Relaxed structures: Sn5STe4

One point defect at a time was put into Sn5STe4: Sn vacancy (site 2 of 3); Sn vacancy (site 3 of 3); O interstitial. The perfect cell has 30 atoms. Its lattice was held, and the atoms relaxed.

Sn5STe4 (C2/m), relaxed in r2SCAN:
{"group": "C2/m", "cell": {"a": 7.673, "b": 4.43, "c": 18.174, "beta": 98.09}, "sites": [["S", "2c", 0, 0, 0.5], ["Sn", "2b", 0, 0.5, 0], ["Sn", "4i", 0.097, 0, 0.7919], ["Sn", "4i", 0.195, 0.5, 0.5836], ["Te", "4i", 0.1035, 0.5, 0.3123], ["Te", "4i", 0.2011, 0, 0.104]]}

Sn5STe4 (C2/m), relaxed in PBEsol:
{"group": "C2/m", "cell": {"a": 7.575, "b": 4.374, "c": 17.928, "beta": 98.1}, "sites": [["S", "2c", 0, 0, 0.5], ["Sn", "2b", 0, 0.5, 0], ["Sn", "4i", 0.0971, 0, 0.7914], ["Sn", "4i", 0.1948, 0.5, 0.5826], ["Te", "4i", 0.1036, 0.5, 0.3131], ["Te", "4i", 0.2012, 0, 0.1042]]}

Sn5STe4 (C2/m), relaxed in r2SCAN+rVV10:
{"group": "C2/m", "cell": {"a": 7.627, "b": 4.404, "c": 18.051, "beta": 98.1}, "sites": [["S", "2b", 0, 0.5, 0], ["Sn", "2c", 0, 0, 0.5], ["Sn", "4i", 0.097, 0.5, 0.2917], ["Sn", "4i", 0.1948, 0, 0.0833], ["Te", "4i", 0.1036, 0, 0.8126], ["Te", "4i", 0.2012, 0.5, 0.6041]]}

A neutral Sn vacancy (site 2 of 3) in Sn5STe4 (C2/m), 30-atom cell, relaxed in r2SCAN:
{"group": "C2/m", "cell": {"a": 7.673, "b": 13.29, "c": 18.174, "beta": 98.09}, "sites": [["S", "2b", 0, 0.5, 0], ["S", "4g", 0, 0.1465, 0], ["Sn", "4h", 0, 0.3361, 0.5], ["Sn", "4i", 0.0861, 0.5, 0.2994], ["Sn", "4i", 0.1824, 0, 0.0853], ["Sn", "8j", 0.1043, 0.1748, 0.298], ["Sn", "8j", 0.2009, 0.3425, 0.087], ["Te", "4i", 0.112, 0, 0.8131], ["Te", "4i", 0.1977, 0.5, 0.5999], ["Te", "8j", 0.1001, 0.3291, 0.8099], ["Te", "8j", 0.2045, 0.1667, 0.6037]]}

A neutral Sn vacancy (site 2 of 3) in Sn5STe4 (C2/m), 30-atom cell, relaxed in PBEsol:
{"group": "C2/m", "cell": {"a": 7.575, "b": 13.121, "c": 17.928, "beta": 98.1}, "sites": [["S", "2c", 0, 0, 0.5], ["S", "4h", 0, 0.3418, 0.5], ["Sn", "4g", 0, 0.1663, 0], ["Sn", "4i", 0.0873, 0, 0.7978], ["Sn", "4i", 0.1884, 0.5, 0.5851], ["Sn", "8j", 0.103, 0.3289, 0.7968], ["Sn", "8j", 0.1991, 0.1617, 0.5846], ["Te", "4i", 0.1085, 0.5, 0.3127], ["Te", "4i", 0.2003, 0, 0.1004], ["Te", "8j", 0.1023, 0.1683, 0.312], ["Te", "8j", 0.2031, 0.3337, 0.1035]]}

A neutral Sn vacancy (site 2 of 3) in Sn5STe4 (C2/m), 30-atom cell, relaxed in r2SCAN+rVV10:
{"group": "C2/m", "cell": {"a": 7.627, "b": 13.211, "c": 18.051, "beta": 98.1}, "sites": [["S", "2b", 0, 0.5, 0], ["S", "4g", 0, 0.1503, 0], ["Sn", "4h", 0, 0.3351, 0.5], ["Sn", "4i", 0.0861, 0.5, 0.2991], ["Sn", "4i", 0.1849, 0, 0.0856], ["Sn", "8j", 0.1042, 0.1733, 0.2978], ["Sn", "8j", 0.2004, 0.3407, 0.0861], ["Te", "4i", 0.1109, 0, 0.8128], ["Te", "4i", 0.2007, 0.5, 0.5999], ["Te", "8j", 0.1011, 0.3302, 0.8108], ["Te", "8j", 0.203, 0.166, 0.6032]]}

A neutral Sn vacancy (site 3 of 3) in Sn5STe4 (C2/m), 30-atom cell, relaxed in r2SCAN:
29
Lattice="-6.6451 3.8365 0 6.6451 3.8365 0 -2.215 -1.2788 -17.9931" pbc="T T T"
Sn -2.132 -1.231 -17.821
Sn -4.455 2.323 -17.823
Sn -0.215 2.653 -17.823
Te -2.243 3.803 -15.959
Te 2.172 3.83 -15.959
Te -0.018 -0.011 -15.881
Sn -2.21 1.226 -14.246
Sn -0.043 5.146 -14.246
Te 4.418 2.551 -12.266
Te -4.449 2.538 -12.239
Te -0.026 2.552 -12.239
Sn -0.058 -0.034 -10.602
Sn -2.18 3.794 -10.55
Sn 2.195 3.888 -10.55
Te -2.198 1.281 -8.502
Te 2.216 1.279 -8.461
Te 0.01 5.129 -8.502
Sn -4.381 2.583 -6.787
Sn 0.047 2.588 -6.787
Sn 4.386 2.532 -6.711
Te 2.255 3.805 -4.761
Te -2.222 3.887 -4.761
Te 0.091 0.053 -4.737
Sn 2.321 1.34 -3.013
Sn -2.113 1.156 -2.94
Sn -0.056 5.265 -2.94
S 4.723 2.727 -1.521
S -4.56 2.478 -1.233
S -0.134 2.484 -1.233

A neutral Sn vacancy (site 3 of 3) in Sn5STe4 (C2/m), 30-atom cell, relaxed in PBEsol:
29
Lattice="-6.5605 3.7877 0 6.5605 3.7877 0 -2.1868 -1.2626 -17.7498" pbc="T T T"
Sn -2.085 -1.204 -17.564
Sn -4.376 2.422 -17.59
Sn -0.09 2.574 -17.59
Te 0.017 0.01 -15.753
Te -2.198 3.802 -15.791
Te 2.193 3.771 -15.791
Sn -2.193 1.262 -13.998
Sn -0.003 5.045 -13.998
Te 4.38 2.529 -12.171
Te -4.388 2.514 -12.12
Te -0.017 2.518 -12.12
Sn -0.07 -0.04 -10.392
Sn -2.154 3.763 -10.369
Sn 2.181 3.829 -10.369
Te -2.182 1.263 -8.421
Te 2.176 1.256 -8.407
Te 0.003 5.055 -8.421
Sn 0.03 2.509 -6.619
Sn 4.34 2.506 -6.575
Sn -4.373 2.559 -6.619
Te 0.014 0.008 -4.697
Te -2.177 3.78 -4.7
Te 2.185 3.8 -4.7
Sn -2.175 1.185 -2.832
Sn 2.251 1.3 -2.848
Sn -0.061 5.099 -2.832
S -4.38 2.542 -1.353
S 0.011 2.512 -1.353
S 4.392 2.536 -1.436

A neutral Sn vacancy (site 3 of 3) in Sn5STe4 (C2/m), 30-atom cell, relaxed in r2SCAN+rVV10:
29
Lattice="-6.6056 3.8137 0 6.6056 3.8137 0 -2.2019 -1.2712 -17.8707" pbc="T T T"
Sn -2.107 -1.216 -17.693
Sn -4.447 2.348 -17.706
Sn -0.19 2.602 -17.706
Te -2.221 3.813 -15.865
Te 2.191 3.797 -15.865
Te 0.018 0.01 -15.799
Sn -2.207 1.232 -14.14
Sn -0.037 5.1 -14.14
Te -4.409 2.536 -12.183
Te -0.008 2.541 -12.183
Te 4.398 2.539 -12.216
Sn -0.06 -0.034 -10.514
Sn -2.167 3.77 -10.474
Sn 2.181 3.866 -10.474
Te -2.182 1.275 -8.456
Te 0.013 5.1 -8.456
Te 2.203 1.272 -8.422
Sn -4.382 2.564 -6.714
Sn 0.03 2.55 -6.714
Sn 4.357 2.515 -6.648
Te 0.069 0.04 -4.704
Te -2.203 3.845 -4.718
Te 2.229 3.797 -4.718
Sn -2.158 1.151 -2.899
Sn 2.277 1.315 -2.924
Sn -0.083 5.183 -2.899
S 4.611 2.662 -1.484
S -4.458 2.5 -1.269
S -0.064 2.517 -1.269

A neutral O interstitial in Sn5STe4 (C2/m), 30-atom cell, relaxed in r2SCAN:
31
Lattice="-6.6451 3.8365 0 6.6451 3.8365 0 -2.215 -1.2788 -17.9931" pbc="T T T"
Sn -4.24 2.455 -17.859
Sn 4.353 2.513 -17.872
Sn 0.006 2.774 -17.859
Te 0.059 0.034 -16.372
Te -2.203 3.75 -16.084
Te 2.146 3.891 -16.084
Sn -1.793 1.086 -14.024
Sn 1.846 1.066 -13.97
Sn 0.044 5.577 -14.024
O 0.009 0.005 -13.265
Te -4.153 2.403 -12.169
Te 0.004 2.875 -12.169
Te 4.157 2.4 -12.147
Sn 0.004 0.002 -11.015
Sn 2.229 3.824 -10.216
Sn -2.219 3.855 -10.216
Te -2.199 1.254 -8.482
Te 2.167 1.251 -8.487
Te -0.013 5.142 -8.482
Sn -4.316 2.477 -6.663
Sn 4.307 2.487 -6.675
Sn -0.013 2.696 -6.663
Te 0.002 0.001 -4.813
Te -2.249 3.832 -4.826
Te 2.194 3.809 -4.826
Sn -2.08 1.18 -2.939
Sn 2.067 1.193 -2.895
Sn -0.018 5.282 -2.939
S -0.076 2.264 -1.462
S -4.723 2.639 -1.462
S 4.697 2.712 -1.525

A neutral O interstitial in Sn5STe4 (C2/m), 30-atom cell, relaxed in PBEsol:
31
Lattice="-6.5605 3.7877 0 6.5605 3.7877 0 -2.1868 -1.2626 -17.7498" pbc="T T T"
Sn -4.229 2.445 -17.67
Sn 4.241 2.449 -17.661
Sn 0.003 2.691 -17.67
Te 0.009 0.005 -16.162
Te -2.195 3.777 -15.84
Te 2.173 3.786 -15.84
Sn -1.821 1.068 -13.874
Sn 1.846 1.066 -13.866
Sn 0.014 5.465 -13.874
O 0.008 0.004 -13.08
Te -4.085 2.347 -12.025
Te 4.087 2.36 -12.003
Te -0.01 2.864 -12.025
Sn 0.003 0.002 -10.83
Sn -2.196 3.787 -10.109
Sn 2.182 3.78 -10.109
Te -2.151 1.237 -8.355
Te 2.154 1.244 -8.352
Te -0.004 5.095 -8.355
Sn -4.334 2.491 -6.558
Sn 4.323 2.496 -6.565
Sn -0.01 2.577 -6.558
Te 0.024 0.014 -4.714
Te -2.205 3.8 -4.693
Te 2.189 3.766 -4.693
Sn -2.157 1.246 -2.882
Sn 0.001 5.085 -2.882
Sn 2.155 1.244 -2.808
S -4.403 2.504 -1.46
S -0.033 2.51 -1.46
S 4.421 2.553 -1.473

A neutral O interstitial in Sn5STe4 (C2/m), 30-atom cell, relaxed in r2SCAN+rVV10:
31
Lattice="-6.6056 3.8137 0 6.6056 3.8137 0 -2.2019 -1.2712 -17.8707" pbc="T T T"
Sn -4.217 2.443 -17.759
Sn 4.313 2.49 -17.755
Sn 0.007 2.754 -17.759
Te 0.057 0.033 -16.266
Te -2.195 3.744 -15.958
Te 2.145 3.855 -15.958
Sn -1.804 1.073 -13.949
Sn 1.836 1.06 -13.909
Sn 0.027 5.529 -13.949
O 0.004 0.002 -13.175
Te -4.124 2.377 -12.092
Te 4.123 2.381 -12.065
Te -0.004 2.868 -12.092
Sn -0.002 -0.001 -10.931
Sn -2.209 3.822 -10.161
Sn 2.206 3.804 -10.161
Te -2.174 1.242 -8.416
Te 2.153 1.243 -8.417
Te -0.012 5.124 -8.416
Sn -4.313 2.479 -6.616
Sn 4.307 2.487 -6.621
Sn -0.01 2.652 -6.616
Te 0.009 0.005 -4.764
Te -2.232 3.813 -4.763
Te 2.186 3.788 -4.763
Sn -2.1 1.203 -2.917
Sn 2.104 1.215 -2.865
Sn -0.009 5.207 -2.917
S -0.064 2.326 -1.457
S -4.624 2.595 -1.457
S 4.614 2.664 -1.508
